Relaxed structures from a DFT study of CH3C(CH3)CH3 adsorbed on N/Ti-terminated TiN(100)

They can include metastable forms and reference structures, such as a clean host or a free molecule. Learned potentials proposed many of the starting structures, and made any amorphous part.

A slab (C4H9N48Ti48), relaxed in rev-vdW-DF2 with the first 48 atoms held:
109
Lattice="10.7848 0 0 -4.148 9.9552 0 0 0 25" pbc="T T F"
N 0.01 0 6
Ti 2.084 0.415 6
N 4.158 0.83 6
Ti 6.232 1.244 6
N 8.306 1.659 6
Ti -0.405 2.074 6
N 1.669 2.489 6
Ti 3.743 2.904 6
N 5.817 3.318 6
Ti 7.891 3.733 6
N -0.82 4.148 6
Ti 1.254 4.563 6
N 3.328 4.978 6
Ti 5.402 5.392 6
N 7.476 5.807 6
Ti -1.234 6.222 6
N 0.84 6.637 6
Ti 2.914 7.052 6
N 4.988 7.466 6
Ti 7.062 7.881 6
N -1.649 8.296 6
Ti 0.425 8.711 6
N 2.499 9.126 6
Ti 4.573 9.54 6
Ti 0.01 0 8.115
N 2.084 0.415 8.115
Ti 4.158 0.83 8.115
N 6.232 1.244 8.115
Ti 8.306 1.659 8.115
N -0.405 2.074 8.115
Ti 1.669 2.489 8.115
N 3.743 2.904 8.115
Ti 5.817 3.318 8.115
N 7.891 3.733 8.115
Ti -0.82 4.148 8.115
N 1.254 4.563 8.115
Ti 3.328 4.978 8.115
N 5.402 5.392 8.115
Ti 7.476 5.807 8.115
N -1.234 6.222 8.115
Ti 0.84 6.637 8.115
N 2.914 7.052 8.115
Ti 4.988 7.466 8.115
N 7.062 7.881 8.115
Ti -1.649 8.296 8.115
N 0.425 8.711 8.115
Ti 2.499 9.126 8.115
N 4.573 9.54 8.115
N 0.01 0.001 10.246
Ti 2.082 0.451 10.224
N 4.155 0.832 10.244
Ti 6.221 1.238 10.223
N 8.311 1.661 10.245
Ti -0.37 2.084 10.226
Ti 3.709 2.89 10.226
N 5.812 3.317 10.244
Ti 7.899 3.74 10.221
N -0.817 4.146 10.244
Ti 1.256 4.528 10.225
N 3.328 4.978 10.247
Ti 5.407 5.398 10.223
N 7.477 5.808 10.241
Ti -1.237 6.212 10.219
N 0.84 6.633 10.245
Ti 2.916 7.06 10.223
N 4.987 7.467 10.245
Ti 7.058 7.879 10.227
N -1.65 8.301 10.244
Ti 0.428 8.724 10.225
N 2.498 9.128 10.242
Ti 4.57 9.537 10.226
N 1.669 2.488 10.252
Ti 8.3 1.659 12.231
Ti 5.822 3.322 12.23
Ti -0.816 4.149 12.241
Ti 3.324 4.977 12.239
Ti 7.478 5.807 12.238
Ti 0.839 6.643 12.232
Ti 4.987 7.468 12.241
Ti -1.649 8.29 12.229
Ti 2.497 9.129 12.24
Ti 0.01 0.002 12.25
N 2.086 0.4 12.337
Ti 4.156 0.832 12.251
N 6.232 1.249 12.385
N -0.415 2.077 12.359
N 3.75 2.913 12.362
N 7.89 3.733 12.384
N 1.255 4.57 12.371
N 5.401 5.392 12.386
N -1.232 6.223 12.384
N 2.912 7.051 12.387
N 7.063 7.881 12.388
N 0.423 8.708 12.386
N 4.572 9.544 12.388
Ti 1.67 2.479 12.473
H 0.827 0.174 14.686
H 3.35 0.73 14.704
C 1.704 2.194 14.712
H -0.368 1.496 14.93
H 3.876 2.428 14.966
C 0.659 1.167 15.156
C 3.077 1.7 15.176
H 0.407 3.914 15.154
H 2.14 4.301 15.173
C 1.403 3.517 15.421
H 0.708 0.982 16.251
H 3.091 1.504 16.271
H 1.416 3.396 16.527

A slab (C4H9N48Ti48), relaxed in rev-vdW-DF2 with the first 48 atoms held:
109
Lattice="10.7848 0 0 -4.148 9.9552 0 0 0 25" pbc="T T F"
N 0.01 0 6
Ti 2.084 0.415 6
N 4.158 0.83 6
Ti 6.232 1.244 6
N 8.306 1.659 6
Ti -0.405 2.074 6
N 1.669 2.489 6
Ti 3.743 2.904 6
N 5.817 3.318 6
Ti 7.891 3.733 6
N -0.82 4.148 6
Ti 1.254 4.563 6
N 3.328 4.978 6
Ti 5.402 5.392 6
N 7.476 5.807 6
Ti -1.234 6.222 6
N 0.84 6.637 6
Ti 2.914 7.052 6
N 4.988 7.466 6
Ti 7.062 7.881 6
N -1.649 8.296 6
Ti 0.425 8.711 6
N 2.499 9.126 6
Ti 4.573 9.54 6
Ti 0.01 0 8.115
N 2.084 0.415 8.115
Ti 4.158 0.83 8.115
N 6.232 1.244 8.115
Ti 8.306 1.659 8.115
N -0.405 2.074 8.115
Ti 1.669 2.489 8.115
N 3.743 2.904 8.115
Ti 5.817 3.318 8.115
N 7.891 3.733 8.115
Ti -0.82 4.148 8.115
N 1.254 4.563 8.115
Ti 3.328 4.978 8.115
N 5.402 5.392 8.115
Ti 7.476 5.807 8.115
N -1.234 6.222 8.115
Ti 0.84 6.637 8.115
N 2.914 7.052 8.115
Ti 4.988 7.466 8.115
N 7.062 7.881 8.115
Ti -1.649 8.296 8.115
N 0.425 8.711 8.115
Ti 2.499 9.126 8.115
N 4.573 9.54 8.115
Ti 2.086 0.379 10.224
N 4.158 0.829 10.246
Ti 6.235 1.248 10.226
N 8.306 1.657 10.242
Ti -0.408 2.061 10.225
N 1.67 2.483 10.244
Ti 3.747 2.906 10.227
N 5.817 3.317 10.245
Ti 7.889 3.725 10.223
N -0.82 4.152 10.245
Ti 1.257 4.573 10.219
N 3.327 4.977 10.241
Ti 5.397 5.386 10.223
N 7.477 5.807 10.247
Ti -1.236 6.257 10.225
N 0.836 6.639 10.244
Ti 2.905 7.045 10.221
N 4.993 7.467 10.244
Ti 7.095 7.895 10.226
Ti 0.39 8.701 10.226
N 2.494 9.124 10.245
Ti 4.583 9.547 10.223
N -4.135 9.953 10.244
N -1.649 8.297 10.252
Ti 8.307 1.656 12.24
Ti 1.669 2.495 12.229
Ti 5.817 3.317 12.241
Ti -0.819 4.141 12.232
Ti 3.326 4.978 12.238
Ti 7.48 5.808 12.239
Ti 0.836 6.636 12.241
Ti 4.983 7.463 12.231
Ti 2.505 9.126 12.231
N 2.081 0.43 12.336
Ti 4.157 0.828 12.251
Ti -4.137 9.953 12.251
N 6.233 1.241 12.388
N -0.403 2.076 12.386
N 3.741 2.903 12.388
N 7.893 3.734 12.387
N 1.252 4.562 12.384
N 5.403 5.393 12.386
N -1.235 6.215 12.371
N 2.914 7.052 12.384
N 7.054 7.872 12.362
N 0.435 8.707 12.358
N 4.572 9.535 12.385
Ti -1.649 8.306 12.473
H 0.804 0.077 14.711
H 3.316 0.674 14.679
C -1.676 8.595 14.712
H 0.387 9.327 14.918
H 6.942 8.328 14.977
H -0.35 6.895 15.148
C -0.645 9.639 15.149
H -2.077 6.482 15.179
C -3.054 9.068 15.182
C -1.351 7.277 15.421
H -0.69 9.824 16.244
H -3.065 9.265 16.277
H -1.357 7.401 16.526
